Relaxed crystal structures

AgHgVO4 (C2), relaxed in PBE:
{"group": "C2", "cell": {"a": 10.573, "b": 5.59, "c": 7.228, "beta": 99.98}, "sites": [["Ag", "4c", 0.1356, 0, 0.2211], ["Hg", "2a", 0, 0.5192, 0], ["Hg", "2b", 0, 0.4746, 0.5], ["V", "4c", 0.1865, 0.9812, 0.7292], ["O", "4c", 0.1332, 0.1318, 0.5263], ["O", "4c", 0.1188, 0.0954, 0.9048], ["O", "4c", 0.1402, 0.5381, 0.2296], ["O", "4c", 0.1445, 0.6806, 0.7066]]}

AgVO3 (C2/c), relaxed in PBE:
{"group": "C2/c", "cell": {"a": 11.416, "b": 10.599, "c": 5.818, "beta": 113.89}, "sites": [["Ag", "4e", 0, 0.9052, 0.25], ["Ag", "4e", 0, 0.2266, 0.25], ["V", "8f", 0.308, 0.0822, 0.2636], ["O", "8f", 0.1466, 0.0893, 0.1399], ["O", "8f", 0.3702, 0.2249, 0.3588], ["O", "8f", 0.3561, 0.0238, 1.0258]]}

Ag3VO4 (I-42m), relaxed in PBE:
{"group": "I-42m", "cell": {"a": 5.041, "c": 9.92}, "sites": [["V", "2a", 0, 0, 0], ["Ag", "2b", 0, 0, 0.5], ["Ag", "4d", 0, 0.5, 0.25], ["O", "8i", 0.1994, 0.1994, 0.1009]]}

Ag2V4O11 (C2/m), relaxed in PBE:
{"group": "C2/m", "cell": {"a": 20.85, "b": 3.56, "c": 13.23, "beta": 142.57}, "sites": [["Ag", "4i", 0.4845, 0, 0.326], ["V", "4i", 0.8065, 0, 0.2792], ["V", "4i", 0.101, 0, 0.0323], ["O", "2a", 0, 0, 0], ["O", "4i", 0.3803, 0.5, 0.2677], ["O", "4i", 0.6406, 0, 0.1024], ["O", "4i", 0.9552, 0, 0.1476], ["O", "4i", 0.8871, 0, 0.4781], ["O", "4i", 0.2556, 0, 0.2095]]}

AgVO3 (Pbcm), relaxed in PBE:
{"group": "Pbcm", "cell": {"a": 5.44, "b": 8.672, "c": 5.987}, "sites": [["Ag", "4d", 0.9765, 0.3871, 0.25], ["V", "4d", 0.5137, 0.1569, 0.25], ["O", "4d", 0.206, 0.1397, 0.25], ["O", "4d", 0.6342, 0.9829, 0.25], ["O", "4c", 0.6358, 0.25, 0]]}

AgVO3 (I-4), relaxed in PBE:
{"group": "I-4", "cell": {"a": 12.425, "c": 5.798}, "sites": [["Ag", "8g", 0.1148, 0.2637, 0.543], ["V", "8g", 0.166, 0.0733, 0.0581], ["O", "8g", 0.2208, 0.0311, 0.3032], ["O", "8g", 0.2456, 0.1608, 0.9189], ["O", "8g", 0.0393, 0.1385, 0.1249]]}

AgVO3 (I-4m2), relaxed in PBE:
{"group": "I-4m2", "cell": {"a": 11.193, "c": 6.707}, "sites": [["Ag", "8i", 0.3287, 0, 0.0763], ["V", "8i", 0.2181, 0, 0.5484], ["O", "8g", 0.3708, 0.3708, 0], ["O", "8i", 0.2614, 0, 0.7833], ["O", "8i", 0.341, 0, 0.3998]]}

AgVO3 (R32), relaxed in PBE:
{"group": "R32", "cell": {"a": 14.883, "c": 6.983}, "sites": [["Ag", "9d", 0.5971, 0, 0], ["V", "9d", 0.8727, 0, 0], ["O", "9d", 0.1119, 0, 0], ["O", "18f", 0.0018, 0.8095, 0.1961]]}

AgVO3 (Cmme), relaxed in PBE:
{"group": "Cmme", "cell": {"a": 5.847, "b": 11.03, "c": 6.953}, "sites": [["Ag", "4c", 0, 0, 0], ["V", "4g", 0, 0.25, 0.3532], ["O", "4f", 0.25, 0.25, 0.5], ["O", "8m", 0, 0.1263, 0.216]]}

AgVO3 (Pbcm), relaxed in PBE:
{"group": "Pbcm", "cell": {"a": 6.671, "b": 10.851, "c": 5.763}, "sites": [["Ag", "4d", 0.3525, 0.0667, 0.25], ["V", "4d", 0.816, 0.1579, 0.25], ["O", "4d", 0.0511, 0.1101, 0.25], ["O", "4d", 0.662, 1.0345, 0.25], ["O", "4c", 0.7644, 0.25, 0]]}

AgVO3 (C2), relaxed in PBE:
{"group": "C2", "cell": {"a": 14.402, "b": 7.12, "c": 5.559, "beta": 111.76}, "sites": [["Ag", "2b", 0, 0.597, 0.5], ["Ag", "4c", 0.7714, 0.6501, 0.5072], ["V", "2a", 0, 0.3191, 0], ["V", "4c", 0.1093, 0.9293, -0.0299], ["O", "2a", 0, 0.8305, 0], ["O", "4c", 0.08, 0.1717, -0.1052], ["O", "4c", 0.0707, 0.4514, 0.2482], ["O", "4c", 0.8683, 0.817, 0.2633], ["O", "4c", 0.2076, 0.906, 0.2581]]}

AgVO3 (C2), relaxed in PBE:
{"group": "C2", "cell": {"a": 11.335, "b": 12.202, "c": 6.721, "beta": 120.63}, "sites": [["Ag", "2b", 0, 0.384, 0.5], ["Ag", "4c", 0.2568, 0.7723, 0.623], ["V", "2a", 0, 0.491, 0], ["V", "4c", 0.1623, 0.725, 0.0698], ["O", "2a", 0, 0.7827, 0], ["O", "4c", 0.3583, 0.0793, -0.0621], ["O", "4c", 0.0434, 0.4107, 0.2285], ["O", "4c", 0.7959, 0.7624, 0.1231], ["O", "4c", 0.2854, 0.7669, 0.3352]]}
